Relaxed structures from a DFT study of these cases:
- (2,4-dimethylpentadienyl)(ethylcyclopentadienyl)ruthenium adsorbed on a full inhibitor layer of pyridine (bound by pyridine → pyridine*; 2.5 per nm²) on bare Ru(0001)
- the reaction Ru(EtCp)(dmpd) → C14H19Ru* + H* (by C-H scission; Ru(EtCp)(dmpd) = (2,4-dimethylpentadienyl)(ethylcyclopentadienyl)ruthenium) at a full inhibitor layer of pyridine (bound by pyridine → pyridine*; 2.5 per nm²) on bare Ru(0001)
- (2,4-dimethylpentadienyl)(ethylcyclopentadienyl)ruthenium adsorbed on a full inhibitor layer of pyridine (bound by pyridine → pyridine*; 2.5 per nm²), less one molecule per cell, on bare Ru(0001)
- the reaction Ru(EtCp)(dmpd) → C14H19Ru* + H* (by C-H scission; Ru(EtCp)(dmpd) = (2,4-dimethylpentadienyl)(ethylcyclopentadienyl)ruthenium) at a full inhibitor layer of pyridine (bound by pyridine → pyridine*; 2.5 per nm²), less one molecule per cell, on bare Ru(0001)

They can include metastable forms and reference structures, such as a clean host or a free molecule. Learned potentials proposed many of the starting structures, and made any amorphous part.

A slab (C34H40N4Ru101), relaxed in r2SCAN+rVV10 with the first 50 atoms held:
179
Lattice="13.485 0 0 -6.7425 11.6784 0 0 0 30" pbc="T T F"
Ru 0 1.557 6
Ru 2.697 1.557 6
Ru 5.394 1.557 6
Ru 8.091 1.557 6
Ru 10.788 1.557 6
Ru -1.349 3.893 6
Ru 1.348 3.893 6
Ru 4.045 3.893 6
Ru 6.742 3.893 6
Ru 9.439 3.893 6
Ru -2.697 6.229 6
Ru 0 6.229 6
Ru 2.697 6.229 6
Ru 5.394 6.229 6
Ru 8.091 6.229 6
Ru -4.046 8.564 6
Ru -1.349 8.564 6
Ru 1.348 8.564 6
Ru 4.045 8.564 6
Ru 6.742 8.564 6
Ru -5.394 10.9 6
Ru -2.697 10.9 6
Ru 0 10.9 6
Ru 2.697 10.9 6
Ru 5.394 10.9 6
Ru 1.348 0.779 8.126
Ru 4.045 0.779 8.126
Ru 6.742 0.779 8.126
Ru 9.439 0.779 8.126
Ru 12.136 0.779 8.126
Ru 0 3.114 8.126
Ru 2.697 3.114 8.126
Ru 5.394 3.114 8.126
Ru 8.091 3.114 8.126
Ru 10.788 3.114 8.126
Ru -1.349 5.45 8.126
Ru 1.348 5.45 8.126
Ru 4.045 5.45 8.126
Ru 6.742 5.45 8.126
Ru 9.439 5.45 8.126
Ru -2.697 7.786 8.126
Ru 0 7.786 8.126
Ru 2.697 7.786 8.126
Ru 5.394 7.786 8.126
Ru 8.091 7.786 8.126
Ru -4.046 10.121 8.126
Ru -1.349 10.121 8.126
Ru 1.348 10.121 8.126
Ru 4.045 10.121 8.126
Ru 6.742 10.121 8.126
Ru -0.002 1.545 10.24
Ru 2.706 1.55 10.231
Ru 5.387 1.555 10.244
Ru 8.097 1.569 10.238
Ru 10.797 1.563 10.244
Ru -1.358 3.882 10.239
Ru -2.717 6.232 10.24
Ru 0.008 6.221 10.223
Ru 2.692 6.212 10.238
Ru 5.391 6.232 10.237
Ru 1.346 8.572 10.243
Ru 4.056 8.56 10.234
Ru 6.735 8.56 10.247
Ru 2.687 10.89 10.239
Ru 1.345 3.893 10.25
Ru 4.038 3.889 10.259
Ru 6.753 3.881 10.253
Ru 9.445 3.883 10.252
Ru 8.078 6.227 10.263
Ru -4.047 8.569 10.258
Ru -1.362 8.561 10.254
Ru -5.384 10.886 10.261
Ru -2.696 10.907 10.268
Ru 0.002 10.882 10.251
Ru 5.403 10.888 10.263
Ru 6.79 0.714 12.329
Ru 1.37 0.775 12.268
Ru 9.463 0.802 12.268
Ru 12.178 0.763 12.276
Ru 0.001 3.045 12.332
Ru 2.701 3.125 12.275
Ru 5.378 3.164 12.34
Ru 4.016 5.44 12.273
Ru 9.391 5.433 12.275
Ru -1.393 5.461 12.309
Ru 6.715 5.461 12.281
Ru 2.645 7.724 12.303
Ru -2.709 7.759 12.337
Ru -0.006 7.788 12.262
Ru -1.301 10.079 12.286
Ru 4.068 10.164 12.345
Ru 6.758 10.171 12.289
Ru 4.064 0.811 12.391
Ru 8.069 3.109 12.373
Ru 10.805 3.083 12.386
Ru 1.323 5.401 12.357
Ru 5.366 7.774 12.367
Ru 8.079 7.759 12.392
Ru 1.394 10.069 12.362
Ru -4.051 10.165 12.414
C 6.013 0.521 14.409
N 4.762 1.147 14.408
C 7.324 2.658 14.437
C 0.589 3.658 14.411
N 0.601 5.05 14.354
C -0.668 5.641 14.386
C 3.545 7.426 14.377
C 9.08 7.388 14.429
N -3.054 7.763 14.425
C 2.27 8.057 14.446
N 4.767 8.088 14.4
C -2.791 9.104 14.441
C 2.154 9.518 14.426
C 4.659 9.48 14.434
C 7.263 1.202 14.464
C 4.821 2.535 14.45
C -0.581 2.856 14.491
C 6.016 3.299 14.492
C -1.911 3.456 14.452
C -1.887 4.912 14.454
C 8.009 8.314 14.527
C -5.147 9.725 14.488
C 3.44 10.204 14.499
H 3.602 6.367 14.627
C -3.783 10.125 14.572
H 1.543 3.217 14.692
H 8.905 6.359 14.738
H -0.691 6.685 14.694
H -1.753 9.349 14.665
H -0.751 11.161 14.729
H 8.122 0.656 14.841
H 3.899 3.018 14.762
H -2.746 5.45 14.828
H 1.445 7.461 14.822
H 5.563 9.987 14.755
H -5.895 10.447 14.803
H -0.471 1.844 14.869
H 5.949 4.314 14.87
H 7.048 7.998 14.919
H -3.49 11.103 14.934
H 3.477 11.216 14.89
H 8.127 3.128 15.006
H 1.341 9.942 15.021
H 10.803 2.977 15.055
H 2.273 1.514 15.72
H 2.482 4.991 15.865
H 4.928 6.081 16.381
C 3.191 4.658 16.613
C 2.084 1.329 16.782
H 0.466 6.487 16.817
H 1.232 0.648 16.861
C 4.481 5.233 16.883
H 0.937 3.129 17.147
H 2.966 0.817 17.172
H 2.351 7.84 17.331
C 2.983 3.568 17.526
C 1.819 2.625 17.554
C 0.172 6.389 17.863
C 5.063 4.502 17.952
H -0.275 5.403 18
H -0.597 7.143 18.064
C 4.152 3.48 18.349
H 6.02 4.708 18.406
C 2.425 7.472 18.353
H 1.586 2.379 18.595
Ru 3.179 5.465 18.633
C 1.363 6.606 18.758
H 2.866 8.185 19.034
H 4.312 2.759 19.138
C 1.471 5.804 19.935
H 0.663 5.098 20.109
H 3.797 7.467 20.44
C 3.829 6.388 20.486
C 2.653 5.612 20.716
H 4.728 6.007 20.964
H 1.99 3.662 21.392
C 2.669 4.464 21.689
H 3.675 4.052 21.776
H 2.371 4.81 22.683

A slab (C34H40N4Ru101), relaxed in r2SCAN+rVV10 with the first 50 atoms held:
179
Lattice="13.485 0 0 -6.7425 11.6784 0 0 0 30" pbc="T T F"
Ru 0 1.557 6
Ru 2.697 1.557 6
Ru 5.394 1.557 6
Ru 8.091 1.557 6
Ru 10.788 1.557 6
Ru -1.349 3.893 6
Ru 1.348 3.893 6
Ru 4.045 3.893 6
Ru 6.742 3.893 6
Ru 9.439 3.893 6
Ru -2.697 6.229 6
Ru 0 6.229 6
Ru 2.697 6.229 6
Ru 5.394 6.229 6
Ru 8.091 6.229 6
Ru -4.046 8.564 6
Ru -1.349 8.564 6
Ru 1.348 8.564 6
Ru 4.045 8.564 6
Ru 6.742 8.564 6
Ru -5.394 10.9 6
Ru -2.697 10.9 6
Ru 0 10.9 6
Ru 2.697 10.9 6
Ru 5.394 10.9 6
Ru 1.348 0.779 8.126
Ru 4.045 0.779 8.126
Ru 6.742 0.779 8.126
Ru 9.439 0.779 8.126
Ru 12.136 0.779 8.126
Ru 0 3.114 8.126
Ru 2.697 3.114 8.126
Ru 5.394 3.114 8.126
Ru 8.091 3.114 8.126
Ru 10.788 3.114 8.126
Ru -1.349 5.45 8.126
Ru 1.348 5.45 8.126
Ru 4.045 5.45 8.126
Ru 6.742 5.45 8.126
Ru 9.439 5.45 8.126
Ru -2.697 7.786 8.126
Ru 0 7.786 8.126
Ru 2.697 7.786 8.126
Ru 5.394 7.786 8.126
Ru 8.091 7.786 8.126
Ru -4.046 10.121 8.126
Ru -1.349 10.121 8.126
Ru 1.348 10.121 8.126
Ru 4.045 10.121 8.126
Ru 6.742 10.121 8.126
Ru -0.002 1.545 10.239
Ru 2.706 1.551 10.232
Ru 5.387 1.556 10.244
Ru 8.097 1.568 10.238
Ru 10.797 1.564 10.244
Ru -1.358 3.883 10.239
Ru 1.345 3.893 10.25
Ru -2.717 6.231 10.239
Ru 0.008 6.221 10.224
Ru 2.693 6.213 10.237
Ru 5.392 6.232 10.237
Ru 1.347 8.572 10.243
Ru 4.056 8.561 10.234
Ru 6.736 8.56 10.247
Ru 0.001 10.882 10.25
Ru 2.687 10.89 10.239
Ru 4.038 3.889 10.259
Ru 6.752 3.881 10.254
Ru 9.446 3.883 10.251
Ru 8.078 6.228 10.264
Ru -4.048 8.569 10.257
Ru -1.362 8.561 10.254
Ru -5.384 10.886 10.26
Ru -2.696 10.907 10.267
Ru 5.403 10.888 10.263
Ru 6.791 0.713 12.328
Ru 1.37 0.776 12.268
Ru 9.462 0.803 12.268
Ru 12.179 0.764 12.276
Ru 0.002 3.046 12.331
Ru 2.701 3.126 12.275
Ru 5.378 3.166 12.34
Ru 4.016 5.44 12.274
Ru 9.391 5.435 12.276
Ru -1.392 5.462 12.308
Ru 6.714 5.461 12.281
Ru 2.646 7.724 12.303
Ru -2.709 7.758 12.334
Ru -0.005 7.788 12.263
Ru -1.3 10.08 12.286
Ru 4.07 10.164 12.345
Ru 6.758 10.172 12.29
Ru 4.064 0.811 12.391
Ru 8.07 3.11 12.372
Ru 10.804 3.083 12.385
Ru 1.323 5.402 12.357
Ru 5.366 7.775 12.366
Ru 8.08 7.759 12.39
Ru 1.393 10.071 12.36
Ru -4.051 10.166 12.409
N 0.6 5.049 14.35
C 6.016 0.524 14.409
N 4.763 1.148 14.405
C 7.323 2.663 14.437
C 0.588 3.657 14.41
C -0.669 5.641 14.387
C 3.543 7.425 14.376
C 9.087 7.385 14.427
N -3.05 7.768 14.423
C 2.268 8.057 14.447
N 4.765 8.088 14.397
C -2.794 9.109 14.444
C 2.152 9.516 14.426
C 4.655 9.481 14.434
C 7.264 1.207 14.465
C 4.82 2.536 14.451
C -0.583 2.856 14.492
C 6.014 3.302 14.494
C -1.911 3.457 14.452
C -1.886 4.912 14.456
C 8.011 8.304 14.527
C -5.153 9.717 14.485
C 3.435 10.203 14.502
H 3.6 6.366 14.624
C -3.791 10.124 14.57
H 1.541 3.216 14.69
H 8.917 6.354 14.735
H -0.691 6.684 14.696
H -1.757 9.361 14.666
H -0.746 11.164 14.729
H 8.125 0.662 14.84
H 3.898 3.017 14.762
H -2.746 5.449 14.83
H 1.442 7.459 14.819
H 5.558 9.989 14.756
H -5.905 10.435 14.798
H -0.473 1.843 14.868
H 5.944 4.316 14.872
H 7.052 7.984 14.919
H -3.505 11.104 14.93
H 3.471 11.216 14.89
H 10.799 2.974 15.046
H 8.126 3.135 15.003
H 1.332 9.942 15.009
H 2.278 1.517 15.713
H 2.481 4.988 15.863
H 4.919 6.082 16.398
C 3.186 4.654 16.615
H 1.216 0.653 16.838
C 2.074 1.328 16.771
H 0.568 6.626 16.755
C 4.473 5.23 16.893
H 0.928 3.129 17.138
H 2.947 0.808 17.171
H 2.468 7.9 17.384
C 1.808 2.623 17.547
C 2.972 3.565 17.526
C 0.226 6.507 17.783
H -0.256 5.53 17.868
C 5.05 4.502 17.967
H -0.528 7.278 17.974
C 4.135 3.479 18.358
H 6.005 4.709 18.425
C 2.489 7.498 18.395
H 1.571 2.374 18.585
Ru 3.164 5.456 18.643
C 1.385 6.659 18.732
H 4.293 2.755 19.145
H 2.93 8.173 19.115
C 1.419 5.817 19.887
H 0.581 5.135 20.006
C 3.771 6.302 20.547
H 3.777 7.382 20.534
C 2.562 5.56 20.707
H 4.637 5.874 21.046
H 1.805 3.614 21.291
C 2.503 4.379 21.638
H 3.49 3.928 21.743
H 2.185 4.7 22.635

A slab (C34H40N4Ru101), relaxed in r2SCAN+rVV10 with the first 50 atoms held:
179
Lattice="13.485 0 0 -6.7425 11.6784 0 0 0 30" pbc="T T F"
Ru 0 1.557 6
Ru 2.697 1.557 6
Ru 5.394 1.557 6
Ru 8.091 1.557 6
Ru 10.788 1.557 6
Ru -1.349 3.893 6
Ru 1.348 3.893 6
Ru 4.045 3.893 6
Ru 6.742 3.893 6
Ru 9.439 3.893 6
Ru -2.697 6.229 6
Ru 0 6.229 6
Ru 2.697 6.229 6
Ru 5.394 6.229 6
Ru 8.091 6.229 6
Ru -4.046 8.564 6
Ru -1.349 8.564 6
Ru 1.348 8.564 6
Ru 4.045 8.564 6
Ru 6.742 8.564 6
Ru -5.394 10.9 6
Ru -2.697 10.9 6
Ru 0 10.9 6
Ru 2.697 10.9 6
Ru 5.394 10.9 6
Ru 1.348 0.779 8.126
Ru 4.045 0.779 8.126
Ru 6.742 0.779 8.126
Ru 9.439 0.779 8.126
Ru 12.136 0.779 8.126
Ru 0 3.114 8.126
Ru 2.697 3.114 8.126
Ru 5.394 3.114 8.126
Ru 8.091 3.114 8.126
Ru 10.788 3.114 8.126
Ru -1.349 5.45 8.126
Ru 1.348 5.45 8.126
Ru 4.045 5.45 8.126
Ru 6.742 5.45 8.126
Ru 9.439 5.45 8.126
Ru -2.697 7.786 8.126
Ru 0 7.786 8.126
Ru 2.697 7.786 8.126
Ru 5.394 7.786 8.126
Ru 8.091 7.786 8.126
Ru -4.046 10.121 8.126
Ru -1.349 10.121 8.126
Ru 1.348 10.121 8.126
Ru 4.045 10.121 8.126
Ru 6.742 10.121 8.126
Ru 0.014 1.528 10.242
Ru 8.106 1.561 10.231
Ru 10.795 1.56 10.246
Ru -1.362 3.886 10.228
Ru 1.347 3.886 10.232
Ru 6.747 3.886 10.242
Ru -2.715 6.228 10.225
Ru 0.008 6.231 10.213
Ru 2.698 6.229 10.242
Ru 5.387 6.23 10.243
Ru -4.046 8.569 10.236
Ru -1.356 8.559 10.239
Ru 4.046 8.559 10.236
Ru -0.002 10.888 10.248
Ru 2.695 10.891 10.25
Ru 2.697 1.539 10.26
Ru 5.389 1.554 10.25
Ru 4.03 3.89 10.258
Ru 9.44 3.887 10.253
Ru 8.081 6.229 10.253
Ru 1.354 8.567 10.252
Ru 6.743 8.578 10.252
Ru -5.4 10.919 10.273
Ru -2.702 10.918 10.254
Ru 5.4 10.891 10.276
Ru 6.788 0.711 12.323
Ru 9.481 0.8 12.285
Ru 12.136 0.762 12.29
Ru -0.023 3.069 12.284
Ru 8.078 3.104 12.348
Ru 2.682 3.167 12.287
Ru 5.376 3.172 12.345
Ru 1.314 5.405 12.324
Ru 4.008 5.429 12.29
Ru 6.729 5.441 12.273
Ru 9.392 5.445 12.275
Ru -1.396 5.469 12.293
Ru -2.686 7.771 12.317
Ru -0.011 7.782 12.26
Ru 5.397 7.759 12.327
Ru 8.077 7.766 12.341
Ru -4.05 10.144 12.336
Ru -1.308 10.083 12.269
Ru 1.345 10.089 12.299
Ru 6.738 10.156 12.305
Ru 4.147 0.78 12.427
Ru 10.781 3.131 12.352
Ru 2.628 7.749 12.378
Ru 4.041 10.129 12.364
Ru 1.253 0.773 12.669
H 2.721 1.57 13.289
C 0.492 3.693 14.326
N 0.624 5.077 14.315
C 3.812 7.076 14.321
C 9.269 7.202 14.339
C 6.234 0.583 14.437
N 4.965 1.171 14.447
C 7.459 1.311 14.435
C 7.479 2.77 14.43
C -0.754 2.998 14.368
C -2.01 3.692 14.403
C -0.59 5.753 14.366
N -2.898 7.64 14.395
N 5.017 7.765 14.403
C -2.658 8.98 14.367
C 2.476 9.122 14.414
C -5.042 9.475 14.408
C -3.698 9.948 14.435
C 4.977 2.563 14.472
C 6.144 3.369 14.484
C -1.854 5.121 14.467
H 3.892 6.001 14.543
C 2.534 7.691 14.514
C 8.157 8.068 14.48
C 4.929 9.142 14.451
C 3.708 9.871 14.51
H 1.38 3.156 14.63
H 9.128 6.146 14.59
H -0.744 1.99 14.721
H -0.532 6.806 14.651
H -1.645 9.265 14.658
H 1.546 9.616 14.706
H -5.803 10.162 14.73
C 1.055 0.662 14.848
H 8.354 0.789 14.771
H 4.032 3.01 14.777
H 5.837 9.636 14.773
H -3.442 10.921 14.811
H -0.492 11.23 14.779
H 6.051 4.387 14.854
H -2.635 5.711 14.899
H 1.717 7.097 14.902
H 7.225 7.714 14.906
H 8.253 3.249 15.028
H 10.665 3.248 14.979
H 3.697 10.855 14.966
H 12.386 0.139 15.216
C -0.082 0.161 15.594
H 3.146 0.888 15.661
C 2.125 0.571 15.834
H 2.49 3.944 16.431
C -6.426 11.25 16.834
Ru 0.717 1.73 16.975
H 0.869 4.5 17.003
H -3.37 9.226 16.979
C -5.027 11.486 16.986
C 1.624 3.729 17.055
H 11.449 2.604 17.19
H -0.861 3.983 17.247
C -1.047 2.946 17.487
H 6.416 10.724 17.528
H 3.951 2.597 17.774
H -4.836 8.886 17.894
C -3.895 9.44 17.911
C -4.151 10.941 18.072
H -3.2 11.481 18.067
C 1.903 3.018 18.251
C -0.524 2.323 18.65
C 3.325 2.744 18.657
H -3.29 9.058 18.736
H 11.363 0.898 18.796
C 0.852 2.435 19.022
H -4.613 11.123 19.048
H 3.727 3.602 19.203
H 3.412 1.864 19.296
C 12.106 1.368 19.442
H 12.696 0.585 19.922
H 1.166 1.815 19.858
H 11.564 1.913 20.221

A slab (C34H40N4Ru101), relaxed in r2SCAN+rVV10 with the first 50 atoms held:
179
Lattice="13.485 0 0 -6.7425 11.6784 0 0 0 30" pbc="T T F"
Ru 0 1.557 6
Ru 2.697 1.557 6
Ru 5.394 1.557 6
Ru 8.091 1.557 6
Ru 10.788 1.557 6
Ru -1.349 3.893 6
Ru 1.348 3.893 6
Ru 4.045 3.893 6
Ru 6.742 3.893 6
Ru 9.439 3.893 6
Ru -2.697 6.229 6
Ru 0 6.229 6
Ru 2.697 6.229 6
Ru 5.394 6.229 6
Ru 8.091 6.229 6
Ru -4.046 8.564 6
Ru -1.349 8.564 6
Ru 1.348 8.564 6
Ru 4.045 8.564 6
Ru 6.742 8.564 6
Ru -5.394 10.9 6
Ru -2.697 10.9 6
Ru 0 10.9 6
Ru 2.697 10.9 6
Ru 5.394 10.9 6
Ru 1.348 0.779 8.126
Ru 4.045 0.779 8.126
Ru 6.742 0.779 8.126
Ru 9.439 0.779 8.126
Ru 12.136 0.779 8.126
Ru 0 3.114 8.126
Ru 2.697 3.114 8.126
Ru 5.394 3.114 8.126
Ru 8.091 3.114 8.126
Ru 10.788 3.114 8.126
Ru -1.349 5.45 8.126
Ru 1.348 5.45 8.126
Ru 4.045 5.45 8.126
Ru 6.742 5.45 8.126
Ru 9.439 5.45 8.126
Ru -2.697 7.786 8.126
Ru 0 7.786 8.126
Ru 2.697 7.786 8.126
Ru 5.394 7.786 8.126
Ru 8.091 7.786 8.126
Ru -4.046 10.121 8.126
Ru -1.349 10.121 8.126
Ru 1.348 10.121 8.126
Ru 4.045 10.121 8.126
Ru 6.742 10.121 8.126
Ru 0.015 1.528 10.242
Ru 8.107 1.56 10.23
Ru 10.796 1.558 10.245
Ru -1.361 3.887 10.226
Ru 1.347 3.887 10.234
Ru 6.747 3.886 10.242
Ru -2.715 6.228 10.225
Ru 0.008 6.23 10.213
Ru 2.698 6.229 10.242
Ru 5.387 6.229 10.243
Ru -4.046 8.57 10.237
Ru -1.356 8.559 10.238
Ru 4.046 8.56 10.235
Ru -0.002 10.888 10.249
Ru 2.696 1.538 10.259
Ru 5.389 1.553 10.25
Ru 4.03 3.889 10.257
Ru 9.44 3.887 10.252
Ru 8.081 6.229 10.253
Ru 1.354 8.567 10.251
Ru 6.744 8.577 10.251
Ru -5.4 10.919 10.271
Ru -2.703 10.917 10.255
Ru 2.696 10.891 10.25
Ru 5.401 10.892 10.277
Ru 6.789 0.71 12.32
Ru 9.481 0.798 12.285
Ru 12.137 0.763 12.291
Ru -0.019 3.067 12.283
Ru 8.078 3.104 12.344
Ru 10.783 3.131 12.347
Ru 2.683 3.166 12.286
Ru 5.376 3.173 12.343
Ru 1.316 5.404 12.329
Ru 4.006 5.427 12.288
Ru 6.73 5.442 12.273
Ru 9.394 5.445 12.274
Ru -1.395 5.471 12.293
Ru -2.685 7.772 12.32
Ru -0.011 7.783 12.259
Ru 5.396 7.761 12.325
Ru 8.079 7.764 12.343
Ru -4.051 10.145 12.337
Ru -1.309 10.082 12.268
Ru 1.346 10.089 12.3
Ru 6.738 10.157 12.305
Ru 4.146 0.778 12.429
Ru 2.628 7.747 12.374
Ru 4.042 10.13 12.367
Ru 1.253 0.772 12.677
H 2.723 1.573 13.292
C 0.46 3.673 14.327
N 0.587 5.057 14.307
C 3.811 7.087 14.323
C 9.255 7.201 14.344
C 6.246 0.59 14.435
N 4.975 1.177 14.441
C 7.469 1.321 14.435
C 7.487 2.779 14.428
C -0.784 2.975 14.368
C -2.042 3.667 14.407
C -0.626 5.733 14.369
N -2.908 7.628 14.398
N 5.016 7.775 14.399
C -2.656 8.965 14.369
C 2.475 9.133 14.417
C 4.928 9.154 14.447
C -5.036 9.479 14.415
C -3.689 9.943 14.437
C 4.986 2.57 14.471
C 6.153 3.375 14.484
C -1.888 5.096 14.469
H 3.892 6.011 14.543
C 2.533 7.702 14.512
C 8.152 8.076 14.484
C 3.707 9.882 14.514
H 1.349 3.14 14.632
H 9.105 6.146 14.595
H -0.77 1.966 14.716
H -0.568 6.782 14.66
H -1.642 9.242 14.662
H 1.547 9.626 14.715
H -5.792 10.171 14.736
H 8.365 0.8 14.768
H 4.041 3.015 14.775
H 5.837 9.646 14.766
H -3.427 10.913 14.815
H -0.479 11.237 14.776
C 1.06 0.661 14.854
H 6.058 4.395 14.85
H -2.673 5.683 14.897
H 1.714 7.109 14.901
H 7.215 7.728 14.902
H 10.635 3.22 14.983
H 8.265 3.262 15.017
H 3.696 10.867 14.965
H 12.395 0.126 15.238
C -0.07 0.156 15.608
H 3.155 0.896 15.652
C 2.137 0.575 15.832
H 2.493 3.944 16.414
C -6.403 11.248 16.845
Ru 0.728 1.732 16.977
C 1.63 3.731 17.043
H 0.872 4.5 16.987
H -3.361 9.226 16.984
C -5.005 11.491 16.988
H 11.463 2.6 17.187
H -0.855 3.985 17.237
C -1.035 2.948 17.482
H 6.447 10.721 17.545
H 3.965 2.623 17.769
H -4.813 8.901 17.924
C -3.87 9.452 17.922
C -4.119 10.956 18.071
H -3.167 11.493 18.051
C 1.914 3.031 18.244
C -0.511 2.334 18.651
C 3.337 2.764 18.651
H -3.254 9.076 18.742
H 11.375 0.912 18.812
C 0.865 2.45 19.02
H -4.57 11.148 19.05
H 3.733 3.625 19.198
H 3.429 1.885 19.29
C 12.12 1.388 19.452
H 12.709 0.61 19.94
H 1.181 1.838 19.861
H 11.578 1.94 20.226

A slab (C29H35N3Ru101), relaxed in r2SCAN+rVV10 with the first 50 atoms held:
168
Lattice="13.485 0 0 -6.7425 11.6784 0 0 0 27.5" pbc="T T F"
Ru 0 1.557 6
Ru 2.697 1.557 6
Ru 5.394 1.557 6
Ru 8.091 1.557 6
Ru 10.788 1.557 6
Ru -1.349 3.893 6
Ru 1.348 3.893 6
Ru 4.045 3.893 6
Ru 6.742 3.893 6
Ru 9.439 3.893 6
Ru -2.697 6.229 6
Ru 0 6.229 6
Ru 2.697 6.229 6
Ru 5.394 6.229 6
Ru 8.091 6.229 6
Ru -4.046 8.564 6
Ru -1.349 8.564 6
Ru 1.348 8.564 6
Ru 4.045 8.564 6
Ru 6.742 8.564 6
Ru -5.394 10.9 6
Ru -2.697 10.9 6
Ru 0 10.9 6
Ru 2.697 10.9 6
Ru 5.394 10.9 6
Ru 1.348 0.779 8.126
Ru 4.045 0.779 8.126
Ru 6.742 0.779 8.126
Ru 9.439 0.779 8.126
Ru 12.136 0.779 8.126
Ru 0 3.114 8.126
Ru 2.697 3.114 8.126
Ru 5.394 3.114 8.126
Ru 8.091 3.114 8.126
Ru 10.788 3.114 8.126
Ru -1.349 5.45 8.126
Ru 1.348 5.45 8.126
Ru 4.045 5.45 8.126
Ru 6.742 5.45 8.126
Ru 9.439 5.45 8.126
Ru -2.697 7.786 8.126
Ru 0 7.786 8.126
Ru 2.697 7.786 8.126
Ru 5.394 7.786 8.126
Ru 8.091 7.786 8.126
Ru -4.046 10.121 8.126
Ru -1.349 10.121 8.126
Ru 1.348 10.121 8.126
Ru 4.045 10.121 8.126
Ru 6.742 10.121 8.126
Ru -0.002 1.548 10.235
Ru 2.702 1.549 10.233
Ru 8.088 1.561 10.244
Ru 10.794 1.563 10.244
Ru -1.354 3.884 10.237
Ru 1.358 3.894 10.235
Ru -2.714 6.23 10.238
Ru 0.012 6.222 10.221
Ru 2.698 6.21 10.239
Ru -4.048 8.569 10.249
Ru -1.357 8.569 10.244
Ru 1.348 8.579 10.249
Ru 4.053 8.563 10.235
Ru 6.74 8.558 10.249
Ru -2.693 10.892 10.248
Ru 5.393 1.553 10.253
Ru 4.054 3.888 10.273
Ru 6.745 3.892 10.264
Ru 9.446 3.886 10.265
Ru 5.394 6.229 10.251
Ru 8.077 6.226 10.25
Ru -5.386 10.881 10.258
Ru 0.004 10.896 10.266
Ru 2.69 10.892 10.259
Ru 5.399 10.89 10.269
Ru 1.366 0.777 12.266
Ru 4.024 0.816 12.283
Ru 6.738 0.774 12.319
Ru 9.451 0.799 12.296
Ru 12.17 0.767 12.276
Ru 0.027 3.047 12.323
Ru 2.735 3.089 12.293
Ru 5.373 3.119 12.298
Ru 8.096 3.14 12.348
Ru 1.326 5.406 12.35
Ru 4.032 5.406 12.293
Ru 6.704 5.447 12.293
Ru -1.382 5.466 12.315
Ru 9.408 5.454 12.271
Ru 2.647 7.725 12.31
Ru -2.692 7.774 12.321
Ru -0.005 7.789 12.26
Ru -1.317 10.101 12.301
Ru 6.758 10.171 12.29
Ru 10.858 3.112 12.36
Ru 5.367 7.768 12.355
Ru 8.084 7.761 12.391
Ru 1.38 10.064 12.371
Ru -4.049 10.181 12.43
Ru 4.066 10.162 12.358
C 8.163 1.611 14.247
H 9.114 1.028 14.302
C -1.842 3.449 14.421
C 0.667 3.671 14.418
N 0.671 5.062 14.364
C -0.603 5.643 14.396
C 3.593 7.356 14.374
C 9.189 7.435 14.424
N -2.957 7.846 14.409
N 4.834 7.987 14.409
C -2.733 9.201 14.396
C 4.765 9.375 14.439
C 2.27 9.484 14.438
C -0.5 2.862 14.474
C -1.821 4.91 14.453
C 2.337 8.025 14.461
C 8.087 8.326 14.519
C -5.108 9.75 14.484
C 3.571 10.137 14.521
H 3.617 6.294 14.624
H -1.692 9.491 14.592
C -3.753 10.184 14.573
C 6.876 1.024 14.653
C 8.118 3.017 14.707
H 1.626 3.232 14.691
H 9.043 6.402 14.737
H -0.633 6.686 14.705
H 5.688 9.86 14.739
H -0.079 11.642 14.708
H -0.39 1.847 14.847
H 8.97 3.676 14.795
H 6.298 5.26 14.763
H -2.679 5.442 14.845
H 1.497 7.451 14.837
H -5.871 10.448 14.814
H 7.146 7.979 14.934
H 3.635 11.13 14.949
H 10.896 2.952 15.042
H 1.46 9.946 15.005
H -3.495 11.164 14.958
C 6.064 2.073 15.228
C 6.818 3.281 15.283
H 5.032 1.957 15.525
H 4.223 4.295 15.682
C 6.354 4.643 15.685
H 7.117 5.116 16.312
C 4.996 4.661 16.365
Ru 7.813 1.739 16.528
H 10.645 1.371 16.673
H 4.73 5.675 16.663
H 10.687 3.718 17.04
C 9.774 1.206 17.305
H 4.991 4.026 17.253
H -0.35 11.216 17.584
C 7.277 0.119 17.838
H 9.779 0.238 17.786
C 10.044 3.673 17.92
H 9.379 4.538 17.913
C 9.288 2.373 17.97
H 1.387 11.187 18.098
H 4.872 1.259 18.263
C 7.006 1.362 18.485
C 8.005 2.379 18.595
H 10.695 3.755 18.796
C 5.611 1.69 18.939
H 5.439 2.764 19.009
H 7.671 3.334 18.992
H 5.438 1.256 19.929
